Relaxed point defects in Nb12WO33 (C2)

Each is one defect in a periodic cell, named by the atoms that it adds and removes. Nearby atoms may have rearranged, and its site needn't be the most stable one. Unless it was free, the lattice is the bulk crystal's, which may come from another functional.

Cr in place of one Nb atom (CrNb35O99W3, charge +1), loosely relaxed in r2SCAN:
138
Lattice="0 11.466 0 -11.2161 5.733 -0.0148 1.3762 5.733 14.8926" pbc="T T T"
W -11.209 10.52 -0.014
O -3.424 1.898 0.101
O -3.423 5.719 0.11
O -3.428 9.545 0.102
O -9.738 5.726 0.235
O -9.739 9.549 0.248
O -9.742 13.367 0.24
Nb -3.416 3.807 0.65
Nb -3.416 7.602 0.642
Nb -3.409 11.44 0.668
O -5.208 3.81 1.195
O -5.205 7.655 1.197
O -5.216 11.469 1.21
O -0.262 1.947 1.45
O -7.174 5.728 1.541
O -0.257 5.769 1.455
O -7.202 9.543 1.49
O -0.268 9.59 1.451
O -7.202 13.375 1.498
Nb -7.048 11.456 1.923
Nb -6.984 7.635 2.058
Nb -6.986 15.278 2.061
O -2.612 3.839 2.301
O -2.609 7.649 2.294
O -2.649 11.477 2.332
O -8.929 7.654 2.582
O -8.931 11.479 2.564
O -8.932 15.306 2.579
O 0.083 3.858 3.424
Nb -10.579 7.692 3.409
O 0.081 7.683 3.426
Nb -10.574 11.516 3.438
O 0.059 11.504 3.424
Nb -10.58 15.34 3.41
O -6.428 11.422 3.699
O -6.381 7.685 3.753
O -6.383 15.217 3.751
O -1.534 5.765 4.023
O -1.558 9.589 4.027
O -1.558 13.406 4.026
Nb -2.049 7.679 4.247
Nb -2.045 3.854 4.258
Nb -2.039 11.5 4.304
O -3.777 7.656 4.839
O -3.772 15.301 4.849
O -3.777 11.471 4.92
O -10.043 7.668 5.179
O -9.965 11.499 5.173
O -10.04 15.332 5.178
O -5.624 5.695 5.479
Nb -5.715 11.376 5.463
O -5.619 9.533 5.584
O -5.607 13.331 5.566
Nb -5.604 7.536 5.72
Nb -5.599 15.2 5.732
O -1.222 3.859 6.012
O -1.233 7.667 6.012
O -1.254 11.5 6.05
O -7.517 7.608 6.314
O -7.512 15.32 6.318
O -7.459 11.481 6.395
Nb -9.211 15.323 7.021
Nb -9.215 19.117 7.018
O -9.727 9.575 7.145
Nb -9.191 11.49 7.076
O -9.736 13.41 7.144
O -9.784 17.223 7.165
O -4.918 7.644 7.483
O -4.918 15.217 7.489
O -4.88 11.405 7.58
O -0.141 5.76 7.747
Nb -0.675 3.837 7.846
Nb -0.682 7.676 7.839
O -0.17 9.591 7.765
O -0.167 13.39 7.765
Nb -0.738 11.486 7.919
O -2.373 7.72 8.589
O -2.485 11.435 8.59
O -2.362 15.214 8.583
O -8.599 11.5 8.879
O -8.624 15.328 8.863
O -8.618 19.134 8.861
Cr -4.259 11.281 9.064
Nb -4.219 7.407 9.274
O -4.215 9.688 9.328
O -4.204 13.144 9.349
Nb -4.216 14.976 9.281
O -4.192 17.087 9.358
O 0.184 7.66 9.696
O 0.119 11.503 9.725
O 0.187 15.339 9.699
O -6.036 7.722 10.048
O -5.964 11.441 9.965
O -6.046 15.23 10.055
Nb -7.687 11.498 10.6
Nb -7.805 15.319 10.597
Nb -7.803 19.155 10.591
O -8.253 9.6 10.836
O -8.253 13.398 10.837
O -8.274 17.235 10.843
O -3.446 7.69 11.132
O -3.477 11.405 11.072
O -3.438 15.209 11.14
Nb 0.76 7.675 11.439
O -9.859 11.504 11.449
O -9.906 15.322 11.441
Nb 0.758 15.356 11.446
O -9.901 19.154 11.441
Nb 0.745 11.517 11.479
O -0.892 7.624 12.287
O -0.895 11.487 12.311
O -0.892 15.333 12.292
O -7.181 11.485 12.549
O -7.243 15.305 12.564
O -7.233 19.127 12.559
Nb -2.867 11.446 12.744
Nb -2.811 7.639 12.845
Nb -2.814 15.268 12.853
O -2.64 9.547 13.335
O -2.647 13.364 13.333
O -9.57 13.415 13.422
O -9.562 17.237 13.42
O -2.656 17.193 13.352
O -9.563 21.06 13.42
O -4.62 11.465 13.674
O -4.634 15.297 13.654
O -4.63 19.102 13.655
Nb -6.403 11.446 14.218
Nb -6.422 15.246 14.196
Nb -6.418 19.112 14.193
O -0.087 9.548 14.628
O -0.093 13.373 14.617
O -0.097 17.19 14.64
O -6.414 13.361 14.755
O -6.41 17.191 14.766
O -6.415 21.017 14.755
W -9.835 12.428 14.873
W -9.836 20.074 14.872

Cr in place of one Nb atom (CrNb35O99W3, charge -1, atomic moments summing to 1.8 μB), loosely relaxed in r2SCAN:
138
Lattice="0 11.466 0 -11.2161 5.733 -0.0148 1.3762 5.733 14.8926" pbc="T T T"
W -11.215 10.489 -0.015
O -3.424 1.876 0.097
O -3.423 5.692 0.085
O -3.422 9.511 0.1
O -9.745 5.703 0.251
O -9.741 9.526 0.265
O -9.743 13.346 0.264
Nb -3.42 3.781 0.638
Nb -3.418 7.577 0.638
Nb -3.416 11.412 0.657
O -5.206 3.798 1.186
O -5.203 7.611 1.189
O -5.201 11.44 1.201
O -0.277 1.926 1.444
O -0.279 5.746 1.445
O -0.278 9.571 1.442
O -7.186 5.705 1.516
O -7.178 9.527 1.532
O -7.18 13.345 1.536
Nb -6.995 7.616 2.045
Nb -6.999 15.256 2.04
Nb -6.978 11.433 2.095
O -2.613 3.821 2.284
O -2.606 7.617 2.282
O -2.613 11.452 2.297
O -8.938 7.63 2.565
O -8.933 11.453 2.573
O -8.939 15.279 2.566
O 0.08 3.839 3.404
Nb -10.576 7.672 3.416
O 0.079 7.659 3.403
Nb -10.57 11.493 3.424
O 0.084 11.483 3.406
Nb -10.579 15.315 3.416
O -6.395 7.615 3.735
O -6.396 15.267 3.73
O -6.379 11.419 3.771
O -1.55 5.743 4.009
O -1.549 9.564 4.002
O -1.548 13.391 4.001
Nb -2.042 7.66 4.247
Nb -2.042 3.836 4.251
Nb -2.032 11.482 4.283
O -3.774 7.653 4.819
O -3.774 15.275 4.825
O -3.76 11.473 4.86
O -10.028 7.662 5.171
O -10.015 11.481 5.173
O -10.032 15.297 5.171
O -5.628 5.689 5.482
O -5.644 9.521 5.503
O -5.661 13.323 5.465
Nb -5.607 7.543 5.7
Nb -5.616 15.167 5.688
Nb -5.549 11.361 5.825
O -1.22 3.832 5.993
O -1.225 7.646 5.995
O -1.216 11.472 6.002
O -7.512 7.623 6.315
O -7.513 15.298 6.317
O -7.492 11.472 6.35
Nb -9.204 15.314 7.041
Nb -9.2 19.108 7.04
O -9.716 9.562 7.134
Nb -9.18 11.48 7.052
O -9.726 13.398 7.137
O -9.734 17.212 7.133
O -4.921 7.627 7.458
O -4.885 11.444 7.546
O -4.922 15.207 7.452
O -0.132 5.747 7.741
Nb -0.662 3.834 7.836
Nb -0.669 7.661 7.836
O -0.163 9.573 7.756
O -0.149 13.386 7.752
Nb -0.754 11.487 7.896
O -2.342 7.67 8.574
O -2.418 11.532 8.562
O -2.332 15.31 8.568
O -8.628 11.476 8.88
O -8.631 15.307 8.876
O -8.622 19.111 8.876
Nb -4.227 7.852 9.247
Nb -4.228 15.374 9.242
O -4.201 9.67 9.337
Cr -4.224 11.605 9.255
O -4.196 13.321 9.351
O -4.203 17.214 9.358
O 0.188 7.649 9.699
O 0.165 11.481 9.709
O 0.196 15.307 9.698
O -6.023 11.534 10
O -6.065 7.681 10.072
O -6.077 15.307 10.07
Nb -7.716 11.494 10.593
Nb -7.812 15.307 10.626
Nb -7.806 19.135 10.625
O -8.266 9.575 10.855
O -8.278 13.391 10.86
O -8.301 17.216 10.869
O -3.445 7.641 11.14
O -3.486 11.442 11.072
O -3.441 15.2 11.14
Nb 0.747 7.66 11.446
Nb 0.752 15.334 11.446
O -9.906 11.487 11.47
Nb 0.733 11.498 11.459
O -9.926 15.305 11.464
O -9.917 19.134 11.464
O -0.898 7.619 12.3
O -0.916 11.46 12.29
O -0.896 15.292 12.296
O -7.218 11.454 12.573
O -7.241 15.287 12.592
O -7.236 19.088 12.591
Nb -2.827 7.602 12.841
Nb -2.871 11.421 12.756
Nb -2.824 15.235 12.84
O -2.653 9.526 13.324
O -2.652 13.332 13.332
O -2.652 17.16 13.344
O -9.562 13.4 13.427
O -9.571 17.216 13.43
O -9.557 21.035 13.426
O -4.633 11.44 13.655
O -4.628 15.265 13.668
O -4.628 19.08 13.673
Nb -6.418 11.421 14.221
Nb -6.414 15.25 14.227
Nb -6.415 19.056 14.231
O -0.092 9.519 14.613
O -0.093 13.348 14.608
O -0.094 17.17 14.612
O -6.415 13.345 14.759
O -6.416 17.165 14.767
O -6.416 20.986 14.762
W -9.839 12.407 14.871
W -9.836 20.047 14.873

Cr in place of one Nb atom (CrNb35O99W3, charge -2, atomic moments summing to 2.7 μB), loosely relaxed in r2SCAN:
138
Lattice="0 11.466 0 -11.2161 5.733 -0.0148 1.3762 5.733 14.8926" pbc="T T T"
O -3.412 1.889 0.14
O -3.41 5.715 0.127
O -3.413 9.539 0.139
O -9.75 5.717 0.247
O -9.752 9.552 0.242
O -9.748 13.351 0.259
Nb -3.419 3.788 0.667
Nb -3.424 7.617 0.668
Nb -3.388 11.435 0.72
O -5.218 3.818 1.198
O -5.22 7.631 1.2
O -5.211 11.457 1.204
O -0.286 1.937 1.441
O -0.285 5.773 1.424
O -0.286 9.59 1.436
O -7.202 5.721 1.51
O -7.203 9.541 1.513
O -7.201 13.367 1.513
Nb -7.021 7.63 2.029
Nb -6.993 11.451 2.038
Nb -7.016 15.274 2.027
O -2.618 3.828 2.304
O -2.617 7.655 2.303
O -2.615 11.468 2.344
O -8.959 7.644 2.543
O -8.95 11.471 2.546
O -8.957 15.297 2.541
O 0.071 3.857 3.39
Nb -10.595 7.693 3.412
O 0.072 7.674 3.389
Nb -10.585 11.509 3.404
O 0.072 11.497 3.424
Nb -10.594 15.326 3.408
O -6.428 7.625 3.723
O -6.412 11.45 3.728
O -6.427 15.275 3.724
O -1.566 5.759 3.984
O -1.535 9.571 4.031
O -1.534 13.414 4.029
Nb -2.048 3.848 4.286
Nb -2.047 7.673 4.283
Nb -1.964 11.494 4.426
O -3.788 7.684 4.845
O -3.79 15.265 4.845
O -3.77 11.483 4.858
O -10.011 15.301 5.15
O -10.017 7.685 5.154
O -10.015 11.492 5.151
O -5.627 5.705 5.425
O -5.709 9.519 5.458
O -5.718 13.352 5.464
Nb -5.651 7.553 5.677
Nb -5.574 11.372 5.693
Nb -5.655 15.197 5.679
O -1.222 3.899 5.994
O -1.214 7.617 5.989
O -1.207 11.489 6.076
O -7.54 7.582 6.316
O -7.505 11.473 6.321
O -7.536 15.359 6.318
Nb -9.193 11.485 7.034
Nb -9.247 15.32 7.042
Nb -9.245 19.116 7.047
O -9.709 9.569 7.129
O -9.705 13.404 7.127
O -9.799 17.22 7.14
O -4.898 11.436 7.438
O -4.96 7.617 7.453
O -4.953 15.268 7.451
O -0.107 5.754 7.728
O -0.147 9.554 7.735
O -0.154 13.418 7.738
Nb -0.651 7.695 7.848
Cr -0.494 11.481 7.848
Nb -0.653 3.807 7.852
O -2.354 7.644 8.542
O -2.249 11.446 8.515
O -2.356 15.296 8.551
O -8.627 11.488 8.867
O -8.625 15.322 8.864
O -8.625 19.125 8.867
Nb -3.955 11.39 9.148
Nb -4.227 7.588 9.222
Nb -4.227 15.207 9.223
O -4.175 9.521 9.446
O -4.185 13.355 9.426
O -4.183 17.179 9.44
O 0.172 7.627 9.716
O 0.158 11.492 9.656
O 0.169 15.36 9.717
O -6.028 11.47 9.997
O -6.08 7.638 10.058
O -6.077 15.312 10.055
Nb -7.717 11.49 10.572
Nb -7.816 15.309 10.611
Nb -7.816 19.14 10.617
O -8.276 9.582 10.855
O -8.274 13.398 10.852
O -8.315 17.223 10.854
O -3.429 7.619 11.167
O -3.432 11.461 11.167
O -3.432 15.27 11.166
Nb 0.719 11.503 11.369
O -9.924 15.307 11.437
O -9.927 19.148 11.437
Nb 0.75 7.666 11.455
O -9.91 11.495 11.496
Nb 0.748 15.341 11.458
O -0.888 7.648 12.325
O -0.904 11.464 12.29
O -0.89 15.29 12.327
O -7.211 11.472 12.562
O -7.235 15.308 12.573
O -7.24 19.105 12.579
Nb -2.818 7.62 12.857
Nb -2.807 11.451 12.85
Nb -2.822 15.279 12.858
O -2.648 9.539 13.372
O -9.554 13.42 13.43
O -2.646 13.365 13.375
O -9.588 17.229 13.4
O -2.651 17.184 13.366
O -9.551 21.038 13.429
O -4.624 11.456 13.691
O -4.632 15.272 13.685
O -4.631 19.106 13.684
Nb -6.412 11.439 14.205
Nb -6.424 15.263 14.215
Nb -6.419 19.081 14.217
O -0.103 9.536 14.615
O -0.102 13.363 14.614
O -0.097 17.184 14.614
O -6.42 17.183 14.75
O -6.432 13.362 14.75
O -6.431 21.004 14.751
W 1.375 6.689 14.884
W 1.366 10.517 14.867
W 1.374 14.321 14.89

Cr in place of one Nb atom (CrNb35O99W3, atomic moments summing to 0.9 μB), loosely relaxed in r2SCAN:
138
Lattice="0 11.466 0 -11.2161 5.733 -0.0148 1.3762 5.733 14.8926" pbc="T T T"
O -3.425 1.901 0.088
O -3.422 5.718 0.079
O -3.424 9.539 0.09
O -9.741 5.723 0.232
O -9.739 9.544 0.257
O -9.739 13.367 0.256
Nb -3.419 3.806 0.639
Nb -3.418 7.606 0.633
Nb -3.415 11.439 0.653
O -5.205 3.824 1.184
O -5.202 7.636 1.186
O -5.2 11.464 1.198
O -0.267 1.941 1.447
O -0.269 5.767 1.447
O -0.27 9.592 1.445
O -7.186 5.726 1.51
O -7.177 9.545 1.534
O -7.176 13.368 1.538
Nb -6.992 7.631 2.046
Nb -6.997 15.277 2.041
Nb -6.977 11.45 2.089
O -2.616 3.842 2.29
O -2.613 7.646 2.285
O -2.617 11.476 2.3
O -8.932 7.651 2.574
O -8.929 11.479 2.583
O -8.935 15.302 2.572
O 0.077 3.858 3.411
Nb -10.576 7.691 3.414
O 0.075 7.679 3.413
Nb -10.571 11.513 3.423
O 0.079 11.501 3.417
Nb -10.578 15.335 3.416
O -6.383 7.61 3.74
O -6.386 15.301 3.734
O -6.374 11.427 3.771
O -1.554 5.763 4.015
O -1.553 9.583 4.011
O -1.551 13.409 4.008
Nb -2.046 3.853 4.249
Nb -2.05 7.676 4.242
Nb -2.038 11.499 4.277
O -3.779 7.666 4.832
O -3.777 15.29 4.837
O -3.766 11.485 4.869
O -10.032 7.678 5.176
O -10.023 11.495 5.181
O -10.032 15.314 5.177
O -5.622 5.704 5.543
O -5.661 9.539 5.503
O -5.677 13.332 5.461
Nb -5.615 7.564 5.698
Nb -5.618 15.182 5.684
Nb -5.568 11.379 5.796
O -1.231 3.852 6.004
O -1.241 7.667 6.007
O -1.229 11.497 6.012
O -7.518 7.634 6.317
O -7.515 15.305 6.317
O -7.5 11.48 6.357
Nb -9.196 11.486 7.048
Nb -9.207 15.319 7.037
Nb -9.211 19.115 7.036
O -9.746 13.405 7.148
O -9.752 17.22 7.148
O -9.739 9.571 7.15
O -4.922 7.692 7.479
O -4.885 11.422 7.55
O -4.925 15.16 7.464
Nb -0.677 3.831 7.84
O -0.167 5.755 7.754
Nb -0.683 7.671 7.836
O -0.165 9.585 7.757
O -0.162 13.386 7.756
Nb -0.76 11.48 7.892
O -2.372 7.709 8.588
O -2.455 11.427 8.56
O -2.363 15.207 8.576
O -8.627 11.494 8.879
O -8.614 15.319 8.872
O -8.605 19.132 8.871
Nb -4.229 7.404 9.246
Cr -4.23 11.272 9.226
Nb -4.23 14.972 9.24
O -4.206 17.082 9.328
O -4.205 9.67 9.356
O -4.196 13.146 9.37
O 0.177 7.666 9.697
O 0.147 11.499 9.707
O 0.178 15.324 9.701
O -6.004 11.433 9.966
O -6.035 7.71 10.062
O -6.048 15.223 10.061
Nb -7.715 11.492 10.584
Nb -7.799 15.309 10.619
Nb -7.797 19.149 10.616
O -8.262 9.588 10.85
O -8.264 13.396 10.848
O -8.274 17.228 10.848
O -3.453 7.683 11.122
O -3.479 11.406 11.067
O -3.444 15.217 11.128
Nb 0.751 7.672 11.441
O -9.906 15.318 11.444
Nb 0.751 15.345 11.446
O -9.899 19.146 11.446
O -9.887 11.498 11.455
Nb 0.742 11.51 11.454
O -0.898 7.638 12.287
O -0.905 11.482 12.286
O -0.895 15.314 12.294
O -7.197 11.479 12.554
O -7.229 15.31 12.581
O -7.224 19.107 12.58
Nb -2.828 7.637 12.835
Nb -2.863 11.447 12.756
Nb -2.828 15.268 12.835
O -2.644 9.55 13.323
O -2.649 13.36 13.32
O -2.651 17.192 13.331
O -9.567 13.422 13.42
O -9.567 17.232 13.42
O -9.558 21.05 13.419
O -4.624 11.464 13.651
O -4.626 15.292 13.663
O -4.624 19.104 13.663
Nb -6.412 11.442 14.214
Nb -6.414 15.27 14.226
Nb -6.413 19.077 14.226
O -0.088 9.542 14.621
O -0.088 13.368 14.614
O -0.091 17.191 14.613
O -6.408 13.366 14.759
O -6.411 17.187 14.769
O -6.409 21.008 14.758
W -9.837 12.429 14.867
W -9.834 16.247 14.875
W -9.833 20.07 14.873

Cr in place of one Nb atom (CrNb35O99W3, charge -3, atomic moments summing to 1.8 μB), loosely relaxed in r2SCAN:
138
Lattice="0 11.466 0 -11.2161 5.733 -0.0148 1.3762 5.733 14.8926" pbc="T T T"
W -0.007 8.583 0.001
O -3.416 1.889 0.139
O -3.414 5.714 0.127
O -3.415 9.539 0.139
O -9.758 5.716 0.26
O -9.758 9.548 0.25
O -9.754 13.348 0.269
Nb -3.424 3.789 0.667
Nb -3.43 7.618 0.668
Nb -3.395 11.436 0.719
O -5.223 3.818 1.196
O -5.225 7.629 1.199
O -5.218 11.454 1.199
O -0.299 1.941 1.44
O -0.294 5.771 1.423
O -0.299 9.587 1.435
O -7.207 5.721 1.512
O -7.209 9.542 1.517
O -7.208 13.366 1.516
Nb -7.03 7.632 2.026
Nb -7.002 11.453 2.037
Nb -7.023 15.273 2.026
O -2.626 3.822 2.304
O -2.623 7.656 2.303
O -2.626 11.469 2.346
O -8.967 7.638 2.539
O -8.956 11.466 2.548
O -8.963 15.299 2.542
O 0.061 3.855 3.391
Nb -10.604 7.687 3.411
O 0.064 7.671 3.388
Nb -10.592 11.504 3.41
O 0.065 11.496 3.418
Nb -10.601 15.322 3.408
O -6.437 7.629 3.722
O -6.414 11.457 3.728
O -6.433 15.271 3.724
O -1.572 5.757 3.983
O -1.544 9.571 4.027
O -1.542 13.41 4.027
Nb -2.049 3.846 4.289
Nb -2.05 7.671 4.288
Nb -1.97 11.491 4.428
O -3.794 7.681 4.842
O -3.795 15.268 4.84
O -3.773 11.483 4.865
O -10.017 15.301 5.149
O -10.015 7.689 5.151
O -10.019 11.493 5.153
O -5.628 5.708 5.415
O -5.704 9.521 5.451
O -5.711 13.354 5.472
Nb -5.662 7.558 5.677
Nb -5.587 11.377 5.698
Nb -5.659 15.205 5.68
O -1.236 3.888 6
O -1.224 7.622 5.993
O -1.207 11.487 6.076
O -7.539 7.582 6.32
O -7.508 11.468 6.327
O -7.536 15.361 6.32
Nb -9.203 11.486 7.044
Nb -9.255 15.321 7.038
Nb -9.257 19.117 7.044
O -9.722 9.57 7.137
O -9.715 13.401 7.133
O -9.801 17.22 7.152
O -4.957 7.617 7.45
O -4.9 11.43 7.439
O -4.949 15.288 7.448
O -0.122 5.754 7.727
O -0.154 9.556 7.735
O -0.158 13.414 7.738
Cr -0.493 11.479 7.849
Nb -0.653 3.804 7.861
Nb -0.655 7.697 7.857
O -2.359 7.657 8.547
O -2.252 11.447 8.518
O -2.359 15.289 8.555
O -8.634 11.488 8.873
O -8.625 15.306 8.866
O -8.624 19.137 8.868
Nb -4.238 7.607 9.227
Nb -3.958 11.41 9.152
Nb -4.235 15.228 9.229
O -4.191 9.528 9.445
O -4.198 13.36 9.414
O -4.17 17.186 9.441
O 0.166 7.629 9.719
O 0.159 11.489 9.657
O 0.161 15.355 9.723
O -6.032 11.472 10.005
O -6.08 7.626 10.064
O -6.077 15.32 10.057
Nb -7.724 11.488 10.58
Nb -7.825 15.309 10.606
Nb -7.826 19.137 10.612
O -8.284 9.584 10.863
O -8.282 13.394 10.861
O -8.317 17.222 10.862
O -3.425 7.627 11.165
O -3.43 11.466 11.165
O -3.428 15.262 11.165
Nb 0.72 11.498 11.371
O -9.927 15.306 11.448
O -9.93 19.145 11.445
Nb 0.751 7.663 11.459
O -9.919 11.494 11.509
Nb 0.75 15.337 11.463
O -0.886 7.65 12.33
O -0.904 11.464 12.29
O -0.887 15.291 12.333
O -7.222 11.472 12.574
O -7.234 15.294 12.579
O -7.242 19.115 12.586
Nb -2.822 7.621 12.859
Nb -2.81 11.451 12.854
Nb -2.825 15.278 12.862
O -2.646 9.539 13.37
O -9.553 13.42 13.435
O -2.642 13.364 13.376
O -9.588 17.228 13.404
O -2.646 17.184 13.361
O -9.549 21.035 13.435
O -4.627 11.454 13.684
O -4.629 15.276 13.686
O -4.629 19.102 13.686
Nb -6.415 11.442 14.211
Nb -6.426 15.267 14.216
Nb -6.422 19.085 14.218
O -0.106 9.535 14.613
O -0.105 13.358 14.612
O -0.099 17.182 14.614
O -6.435 17.184 14.749
O -6.442 13.362 14.755
O -6.444 21.005 14.755
W 1.371 6.688 14.888
W 1.363 10.514 14.869

Cr in place of one Nb atom (CrNb35O99W3, charge +2, atomic moments summing to 0.8 μB), loosely relaxed in r2SCAN:
138
Lattice="0 11.466 0 -11.2161 5.733 -0.0148 1.3762 5.733 14.8926" pbc="T T T"
W -0.007 0.974 0.007
W -0.01 8.615 0.016
O -3.421 1.898 0.106
O -3.401 5.715 0.122
O -3.421 9.535 0.113
O -9.763 5.723 0.234
O -9.774 9.557 0.237
O -9.769 13.36 0.261
Nb -3.464 11.434 0.587
Nb -3.404 3.789 0.678
Nb -3.409 7.608 0.679
O -5.217 11.461 1.15
O -5.199 3.821 1.183
O -5.201 7.637 1.186
O -0.275 1.932 1.48
O -7.198 5.726 1.492
O -0.278 5.773 1.454
O -7.2 9.546 1.513
O -0.279 9.593 1.476
O -7.195 13.368 1.516
Nb -6.993 7.629 2.03
Nb -7.01 11.453 2.045
Nb -6.991 15.282 2.024
O -2.604 3.787 2.335
O -2.604 7.685 2.333
O -2.666 11.486 2.313
O -8.928 7.651 2.592
O -8.929 11.476 2.594
O -8.928 15.3 2.586
O 0.076 3.856 3.418
Nb -10.562 7.694 3.434
O 0.078 7.676 3.421
Nb -10.583 11.51 3.408
O 0.079 11.499 3.445
Nb -10.56 15.329 3.432
O -6.38 7.614 3.719
O -6.318 11.438 3.702
O -6.383 15.303 3.714
O -1.547 5.76 4.077
O -1.525 9.608 4.09
Nb -2.066 11.496 4.116
O -1.525 13.379 4.098
Nb -2.029 3.85 4.289
Nb -2.028 7.678 4.288
O -3.746 7.668 4.882
O -3.746 15.293 4.885
O -3.67 11.475 4.963
O -10.052 7.681 5.206
O -10.033 11.49 5.182
O -10.048 15.307 5.203
O -5.647 9.534 5.438
O -5.652 13.338 5.4
O -5.603 5.7 5.468
Nb -5.613 7.545 5.664
Nb -5.604 11.368 5.688
Nb -5.623 15.179 5.656
O -1.163 3.761 6.023
O -1.165 7.743 6.021
O -1.044 11.486 6.15
O -7.51 7.623 6.302
O -7.494 11.472 6.35
O -7.509 15.316 6.302
Nb -9.215 11.485 7.008
Nb -9.186 15.334 7.035
Nb -9.184 19.101 7.035
O -9.731 17.22 7.148
O -9.742 9.557 7.168
O -9.742 13.416 7.164
O -4.852 11.463 7.439
O -4.971 7.663 7.462
O -4.969 15.203 7.458
Cr -0.689 11.481 7.732
O -0.153 5.754 7.756
O -0.188 9.714 7.814
O -0.202 13.247 7.818
Nb -0.658 3.841 7.869
Nb -0.66 7.681 7.869
O -2.109 11.454 8.424
O -2.336 7.562 8.552
O -2.338 15.392 8.552
O -8.644 11.489 8.877
O -8.608 15.296 8.875
O -8.616 19.145 8.878
Nb -4.247 7.551 9.216
Nb -4.236 15.163 9.208
O -3.948 9.556 9.303
Nb -4.329 11.372 9.276
O -3.912 13.307 9.296
O -4.208 17.16 9.373
O 0.196 11.496 9.56
O 0.194 7.722 9.698
O 0.189 15.25 9.7
O -6.084 11.441 10.023
O -6.053 7.764 10.068
O -6.049 15.166 10.061
Nb -7.878 11.488 10.615
Nb -7.796 15.3 10.612
Nb -7.8 19.146 10.615
O -8.285 17.221 10.829
O -8.325 9.579 10.88
O -8.319 13.397 10.876
O -3.426 11.457 11.133
O -3.474 7.643 11.152
O -3.476 15.253 11.154
O -9.945 11.493 11.43
Nb 0.719 11.5 11.375
O -9.954 15.33 11.396
O -9.96 19.122 11.399
Nb 0.708 7.685 11.48
Nb 0.706 15.321 11.481
O -0.914 11.467 12.225
O -0.931 7.641 12.297
O -0.93 15.305 12.304
O -7.238 11.477 12.554
O -7.262 15.31 12.575
O -7.273 19.102 12.582
Nb -2.88 7.646 12.848
Nb -2.832 11.452 12.84
Nb -2.882 15.256 12.848
O -2.644 9.549 13.366
O -9.599 13.42 13.414
O -2.638 13.359 13.37
O -9.617 17.227 13.376
O -2.651 17.187 13.371
O -9.589 21.036 13.412
O -4.636 11.462 13.657
O -4.653 15.286 13.688
O -4.655 19.1 13.682
Nb -6.423 11.441 14.202
Nb -6.453 15.263 14.224
Nb -6.451 19.082 14.225
O -0.096 9.541 14.632
O -0.094 13.369 14.64
O -0.091 17.183 14.654
O -6.437 13.365 14.755
O -6.435 17.186 14.77
O -6.435 21.008 14.754
W 1.357 10.541 14.872
